Relaxed structures: Pnma PdSi(011) on Pm-3m BaNbO3(100)

3 cells of PdSi(011) on 7 of BaNbO3(100), with [1-11] along [012]; the film is strained by +2.0% and −2.9% in the plane and +0.5% along its normal. The learned potential PET-MAD placed the film on the substrate, for up to three pairs of terminations. DFT then relaxed up to 6 Å on each side of the interface, with the rest of the substrate held and the rest of the film rigid, and the same atoms of each slab alone.

The interface (21 Ba, 21 Nb, 63 O, 48 Pd and 48 Si atoms), relaxed in r2SCAN+rVV10:
201
Lattice="4.0871 8.1741 0 -12.2612 4.0871 0 0 0 35.84" pbc="T T F"
O -2.047 2.039 6.581
O -10.221 6.126 6.581
O -6.134 6.126 6.581
O -2.047 6.126 6.581
O 2.041 6.126 6.581
O -6.134 10.213 6.581
O -2.047 10.213 6.581
Ba -12.256 4.086 6.666
Ba -8.168 4.086 6.666
Ba -4.081 4.086 6.666
Ba 0.006 4.086 6.666
Ba -8.168 8.173 6.666
Ba -4.081 8.173 6.666
Ba 0.006 8.173 6.666
O -4.087 2.042 8.594
Nb -2.044 2.041 8.595
O 0 2.042 8.594
O -10.216 4.084 8.594
O -6.129 4.084 8.594
O -2.042 4.084 8.594
Nb -10.218 6.128 8.595
O -8.174 6.129 8.594
Nb -6.131 6.128 8.595
O -4.087 6.129 8.594
Nb -2.044 6.128 8.595
O 0 6.129 8.594
Nb 2.043 6.128 8.595
O -10.216 8.171 8.594
O -6.129 8.171 8.594
O -2.042 8.171 8.594
O 2.045 8.171 8.594
O -8.174 10.216 8.594
Nb -6.131 10.215 8.595
O -4.087 10.216 8.594
Nb -2.044 10.215 8.595
O -6.131 2.043 10.646
O -2.044 2.043 10.646
O -10.218 6.13 10.646
O -6.131 6.13 10.646
O -2.044 6.13 10.646
O 2.043 6.13 10.646
O -6.131 10.217 10.646
Ba -8.177 4.083 10.68
Ba -4.09 4.083 10.68
Ba -0.003 4.083 10.68
Ba -8.177 8.17 10.68
Ba -4.09 8.17 10.68
Ba -0.003 8.17 10.68
Ba 4.085 8.17 10.68
O -4.085 10.219 12.639
O -4.09 2.029 12.7
Nb -2.044 2.037 12.723
O -0.009 2.051 12.674
O -10.221 4.108 12.659
O -6.131 4.084 12.67
O -2.052 4.072 12.675
O 2.038 4.095 12.678
Nb -10.23 6.147 12.692
O -8.183 6.136 12.686
Nb -6.136 6.137 12.716
O -4.088 6.125 12.68
Nb -2.041 6.1 12.688
O -0.005 6.112 12.675
Nb 2.034 6.132 12.717
O -6.138 8.185 12.678
O -2.042 8.159 12.683
O 2.039 8.17 12.698
O -8.179 10.235 12.693
Nb -6.135 10.248 12.684
Nb -2.047 10.199 12.713
O -2.011 6.027 14.72
O -6.141 6.126 14.725
O -10.289 6.198 14.735
Ba -8.155 8.195 14.739
Ba -4.084 8.185 14.739
O -2.108 10.224 14.703
O -6.087 10.324 14.664
Ba -0.003 0.047 14.812
O -1.994 2.024 14.77
Ba -8.089 4.089 14.793
Ba -4.165 4.06 14.78
O 1.995 6.123 14.792
Ba -0.015 8.097 14.811
Ba -0.019 4.079 14.875
O -4.154 1.962 16.433
O -2.079 8.024 16.497
O -6.093 8.279 16.481
O -8.123 10.24 16.546
O -10.133 4.187 16.55
O -8.193 6.137 16.565
O -2.191 4.051 16.671
Nb -10.09 6.117 16.74
Nb -2.269 6.082 16.737
O -4.135 6.177 16.678
O -10.111 8.198 16.711
O 2.007 8.152 16.715
Nb -6.006 10.237 16.695
O -4.042 10.241 16.715
Nb -2.234 2.006 16.828
O -0.003 2.085 16.804
Nb 2.25 6.107 16.808
O -5.992 4.122 16.886
O -0.023 5.998 16.936
Nb -6.189 6.324 16.906
Nb -2.046 10.123 16.905
Si -0.188 2.104 18.544
Si -5.778 4.181 18.607
Si -0.111 5.805 18.634
Si -7.099 7.544 18.945
Si -6.895 11.182 18.919
Si -1.706 8.784 18.951
Pd 1.258 3.961 19.42
Pd -4.261 2.507 19.48
Pd 3.265 8.014 19.54
Pd -2.166 6.511 19.579
Pd -1.521 3.828 19.694
Pd -7.638 5.221 19.671
Pd -10.535 5.32 19.692
Pd -5.584 9.289 19.692
Pd -5.076 6.516 19.768
Pd -8.393 9.352 19.833
Pd -7.057 2.491 19.881
Pd 0.334 7.96 19.876
Si -2.217 1.627 20.439
Si -3.654 4.709 20.397
Si 1.794 6.18 20.401
Si -9.143 3.482 20.526
Si -9.03 7.071 20.527
Si -3.577 8.328 20.508
Si 0.021 0.66 21.635
Si 0.142 4.254 21.563
Si -5.315 2.916 21.656
Si -6.775 6.129 21.682
Si -1.334 7.472 21.698
Si -6.716 9.744 21.721
Pd -7.401 3.834 22.427
Pd -1.923 5.186 22.363
Pd -10.736 6.551 22.397
Pd -5.276 7.93 22.414
Pd 0.171 9.303 22.446
Pd -8.777 10.645 22.444
Pd -1.32 2.408 22.693
Pd -4.761 5.129 22.669
Pd 0.678 6.487 22.662
Pd -2.688 9.207 22.742
Pd -10.234 3.768 22.771
Pd -8.149 7.849 22.771
Si -3.37 3.351 23.538
Si 2.032 4.689 23.537
Si 2.156 8.317 23.547
Si -8.746 5.58 23.569
Si -3.288 6.926 23.553
Si -4.748 10.138 23.56
Si 0.451 2.705 24.604
Si -6.506 4.527 24.602
Si -1.057 5.889 24.602
Si -6.361 8.154 24.604
Si -0.911 9.517 24.604
Si -7.869 11.338 24.602
Pd -1.619 3.622 25.381
Pd -10.452 4.974 25.4
Pd -5.002 6.337 25.4
Pd 0.447 7.699 25.4
Pd -8.431 9.072 25.381
Pd -2.981 10.434 25.381
Pd -1.021 0.84 25.723
Pd -4.492 3.552 25.719
Pd 0.958 4.914 25.719
Pd -7.833 6.289 25.723
Pd -2.384 7.652 25.723
Pd -5.854 10.364 25.719
Si -3.098 1.735 26.5
Si -8.427 3.995 26.494
Si -2.978 5.358 26.494
Si 2.472 6.72 26.494
Si -9.91 7.185 26.5
Si -4.46 8.547 26.5
Si -6.208 3.03 27.646
Si -0.759 4.392 27.646
Si -7.571 9.842 27.646
Si -11.547 5.307 27.658
Si -6.098 6.67 27.658
Si -0.648 8.032 27.658
Pd -1.393 2.122 28.282
Pd -10.113 3.507 28.272
Pd -4.663 4.869 28.272
Pd 0.786 6.232 28.272
Pd -8.205 7.572 28.282
Pd -2.756 8.934 28.282
Pd -7.581 4.851 28.548
Pd -2.131 6.214 28.548
Pd 3.318 7.576 28.548
Pd -4.169 2.139 28.583
Pd 1.28 3.502 28.583
Pd -5.532 8.951 28.583
Si -2.637 3.936 29.322
Si -9.67 5.725 29.334
Si -4.22 7.087 29.334
Si 1.229 8.45 29.334
Si -9.449 9.385 29.322
Si -3.999 10.748 29.322

The strained slab of Pnma PdSi(011) alone (48 Pd and 48 Si atoms), relaxed in r2SCAN+rVV10:
96
Lattice="4.0871 8.1741 0 -12.2612 4.0871 0 0 0 24" pbc="T T F"
Si -0.339 2.066 6.682
Si -5.582 4.352 6.663
Si -0.133 5.715 6.663
Si -7.151 7.515 6.682
Si -1.702 8.877 6.682
Si -6.945 11.164 6.663
Pd -4.266 2.514 7.494
Pd 1.183 3.876 7.494
Pd -7.648 5.241 7.534
Pd -2.198 6.603 7.534
Pd 3.251 7.965 7.534
Pd -5.629 9.326 7.494
Pd -7.049 2.524 7.74
Pd -1.599 3.886 7.74
Pd -10.582 5.238 7.748
Pd -5.133 6.601 7.748
Pd 0.316 7.963 7.748
Pd -8.411 9.336 7.74
Si -2.229 1.611 8.395
Si -9.15 3.439 8.378
Si -3.701 4.801 8.378
Si 1.749 6.164 8.378
Si -9.041 7.061 8.395
Si -3.591 8.423 8.395
Si 0.018 0.688 9.564
Si -5.364 2.932 9.56
Si 0.085 4.294 9.56
Si -6.794 6.137 9.564
Si -1.344 7.5 9.564
Si -6.727 9.743 9.56
Pd -7.417 3.859 10.341
Pd -1.967 5.221 10.341
Pd -10.755 6.586 10.341
Pd -5.306 7.948 10.341
Pd 0.143 9.311 10.341
Pd -8.779 10.671 10.341
Pd -10.244 3.776 10.649
Pd -4.794 5.138 10.649
Pd 0.655 6.501 10.649
Pd -1.347 2.411 10.656
Pd -8.159 7.861 10.656
Pd -2.71 9.223 10.656
Si -3.411 3.342 11.458
Si 2.039 4.705 11.458
Si -8.762 5.599 11.467
Si -3.313 6.962 11.467
Si 2.136 8.324 11.467
Si -4.773 10.154 11.458
Si 0.433 2.724 12.521
Si -6.523 4.546 12.52
Si -1.074 5.908 12.52
Si -6.378 8.174 12.521
Si -0.929 9.536 12.521
Si -7.886 11.358 12.52
Pd -1.636 3.641 13.299
Pd -10.469 4.994 13.318
Pd -5.02 6.356 13.318
Pd 0.43 7.719 13.318
Pd -8.448 9.091 13.299
Pd -2.999 10.453 13.299
Pd -1.039 0.859 13.64
Pd -4.509 3.571 13.637
Pd 0.941 4.934 13.637
Pd -7.851 6.309 13.64
Pd -2.401 7.671 13.64
Pd -5.871 10.383 13.637
Si -3.115 1.755 14.417
Si -8.444 4.015 14.412
Si -2.995 5.377 14.412
Si 2.454 6.74 14.412
Si -9.927 7.204 14.417
Si -4.478 8.566 14.417
Si -6.225 3.049 15.564
Si -0.776 4.412 15.564
Si -11.565 5.327 15.575
Si -6.115 6.689 15.575
Si -0.666 8.051 15.575
Si -7.588 9.861 15.564
Pd -1.41 2.142 16.2
Pd -10.13 3.526 16.19
Pd -4.681 4.889 16.19
Pd 0.769 6.251 16.19
Pd -8.222 7.591 16.2
Pd -2.773 8.953 16.2
Pd -4.187 2.159 16.501
Pd 1.263 3.521 16.501
Pd -7.598 4.871 16.466
Pd -2.149 6.233 16.466
Pd 3.301 7.596 16.466
Pd -5.549 8.97 16.501
Si -2.654 3.955 17.239
Si -9.466 9.405 17.239
Si -4.017 10.767 17.239
Si -9.687 5.744 17.252
Si -4.237 7.107 17.252
Si 1.212 8.469 17.252

The interface (21 Ba, 21 Nb, 63 O, 48 Pd and 48 Si atoms), relaxed in r2SCAN+rVV10:
201
Lattice="4.0871 8.1741 0 -12.2612 4.0871 0 0 0 38.4" pbc="T T F"
O -4.087 2.045 7.398
O 0.001 2.045 7.398
O -10.219 4.086 7.397
O -6.132 4.086 7.397
O -2.045 4.086 7.397
O 2.042 4.086 7.397
O -8.174 6.132 7.398
O -4.087 6.132 7.398
O 0.001 6.132 7.398
O -6.132 8.173 7.397
O -2.045 8.173 7.397
O 2.042 8.173 7.397
O -8.174 10.219 7.398
O -4.087 10.219 7.398
Nb -6.13 2.044 7.466
Nb -2.043 2.044 7.466
Nb -10.217 6.131 7.466
Nb -6.13 6.131 7.466
Nb -2.043 6.131 7.466
Nb 2.044 6.131 7.466
Nb -6.13 10.219 7.466
O -6.129 2.043 9.403
O -2.042 2.043 9.403
Ba -8.176 4.085 9.36
Ba -4.089 4.085 9.36
Ba -0.002 4.085 9.36
O -10.216 6.13 9.403
O -6.129 6.13 9.403
O -2.042 6.13 9.403
O 2.045 6.13 9.403
Ba -8.176 8.173 9.36
Ba -4.089 8.173 9.36
Ba -0.002 8.173 9.36
Ba 4.085 8.173 9.36
O -6.129 10.217 9.403
Nb -6.129 2.043 11.465
O -4.085 2.044 11.46
Nb -2.042 2.043 11.465
O 0.002 2.044 11.46
O -10.216 4.087 11.459
O -6.128 4.087 11.459
O -2.041 4.087 11.459
Nb -10.216 6.13 11.465
O -8.173 6.131 11.46
Nb -6.129 6.13 11.465
O -4.085 6.131 11.46
Nb -2.042 6.13 11.465
O 0.002 6.131 11.46
Nb 2.045 6.13 11.465
O -10.216 8.174 11.459
O -6.128 8.174 11.459
O -2.041 8.174 11.459
O 2.046 8.174 11.459
O -8.173 10.218 11.46
Nb -6.129 10.217 11.465
O -4.085 10.218 11.46
Ba 0.001 0.003 13.532
O -2.053 2.044 13.509
O -6.125 2.051 13.507
Ba -8.184 4.09 13.515
Ba -4.079 4.09 13.524
Ba 0.012 4.09 13.522
O -10.212 6.131 13.486
O -6.123 6.136 13.511
O -2.041 6.129 13.505
O 2.037 6.136 13.487
Ba -8.186 8.177 13.527
Ba -4.093 8.183 13.518
Ba 0.023 8.167 13.522
O -6.122 10.216 13.495
O -8.179 10.22 15.431
O 0.008 2.062 15.475
O -10.206 4.098 15.488
O -6.12 4.091 15.522
O -2.05 4.095 15.537
O 2.039 4.083 15.474
O -8.181 6.123 15.507
O 0.024 6.127 15.519
O -6.134 8.184 15.538
O -2.032 8.182 15.483
O 2.041 8.171 15.536
O -4.104 10.216 15.532
Nb -6.12 2.042 15.584
O -4.074 2.039 15.563
Nb -2.02 2.032 15.618
Nb -10.223 6.141 15.611
Nb -2.026 6.143 15.59
Nb 2.072 6.126 15.633
Nb -6.146 6.157 15.601
O -4.085 6.155 15.555
Nb -6.17 10.223 15.608
O -1.931 2.044 17.483
O 2.129 6.037 17.474
O -10.25 6.147 17.466
O -6.198 6.111 17.479
O -1.952 6.189 17.462
O -2.088 10.189 17.464
O -6.256 10.315 17.467
Ba -8.129 4.008 17.64
Ba -0.075 4.133 17.793
Ba -4.105 4.188 17.767
Ba -4.054 8.159 17.762
Ba -0.008 8.283 17.826
Ba -12.185 4.128 18.196
Ba -8.17 8.091 18.186
Si -3.944 2.516 20.478
Si 1.577 3.954 20.53
Si -9.212 4.921 20.514
Si -3.751 6.21 20.462
Si 1.739 7.582 20.496
Si -5.341 9.412 20.474
Pd -7.877 3.027 21.326
Pd -2.426 4.38 21.312
Pd -11.277 5.762 21.402
Pd -5.809 7.111 21.353
Pd -0.357 8.455 21.41
Pd -9.195 9.847 21.38
Pd -5.211 4.394 21.533
Pd 0.245 5.778 21.541
Pd -3.282 8.484 21.522
Pd -1.911 1.683 21.565
Pd -8.706 7.13 21.64
Pd -6.59 11.236 21.553
Si -5.82 2.13 22.186
Si -0.363 3.524 22.171
Si -7.303 5.301 22.178
Si -1.881 6.668 22.165
Si 3.571 8.052 22.219
Si -7.144 8.961 22.209
Si -3.566 1.242 23.394
Si -8.984 3.482 23.377
Si -3.538 4.83 23.367
Si 1.898 6.201 23.399
Si -10.402 6.692 23.415
Si -4.929 8.049 23.36
Pd -3.455 9.867 24.147
Pd -2.093 3.062 24.161
Pd -11.037 4.4 24.179
Pd -5.579 5.765 24.163
Pd -0.148 7.131 24.172
Pd -8.9 8.519 24.18
Pd -4.953 2.964 24.475
Pd 0.494 4.334 24.48
Pd -8.4 5.698 24.462
Pd -2.963 7.048 24.464
Pd 2.491 8.415 24.499
Pd -6.302 9.773 24.485
Si -0.115 2.071 25.294
Si -7.013 3.902 25.274
Si -1.567 5.266 25.279
Si -6.918 7.514 25.29
Si -1.485 8.88 25.29
Si -8.366 10.711 25.288
Si -3.175 3.292 26.341
Si 2.275 4.654 26.341
Si -10.132 5.114 26.34
Si -4.682 6.476 26.34
Si 0.767 7.838 26.34
Si -4.537 10.104 26.341
Pd -1.816 1.474 27.138
Pd -5.244 4.209 27.119
Pd 0.205 5.571 27.119
Pd -8.628 6.924 27.138
Pd -3.179 8.286 27.138
Pd -6.607 11.021 27.119
Pd 0.803 2.789 27.46
Pd -8.117 4.139 27.457
Pd -2.668 5.501 27.457
Pd 2.782 6.863 27.457
Pd -6.009 8.239 27.46
Pd -0.56 9.601 27.46
Si 0.209 0.495 28.232
Si -6.723 2.322 28.238
Si -1.274 3.685 28.238
Si -6.603 5.945 28.232
Si -1.154 7.307 28.232
Si -8.086 9.134 28.238
Si -2.912 1.807 29.395
Si -9.834 3.617 29.384
Si -4.384 4.979 29.384
Si 1.065 6.341 29.384
Si -9.723 7.256 29.395
Si -4.274 8.619 29.395
Pd -5.019 2.709 30.02
Pd 0.431 4.072 30.02
Pd -8.289 5.456 30.01
Pd -2.839 6.819 30.01
Pd 2.61 8.181 30.01
Pd -6.381 9.521 30.02
Pd -7.795 2.726 30.321
Pd -2.345 4.089 30.321
Pd -11.206 5.439 30.286
Pd -5.757 6.801 30.286
Pd -0.307 8.163 30.286
Pd -9.157 9.538 30.321
Si -1.034 2.225 31.072
Si -6.262 4.523 31.06
Si -0.813 5.885 31.06
Si -7.846 7.674 31.072
Si -2.396 9.037 31.072
Si -7.625 11.335 31.06
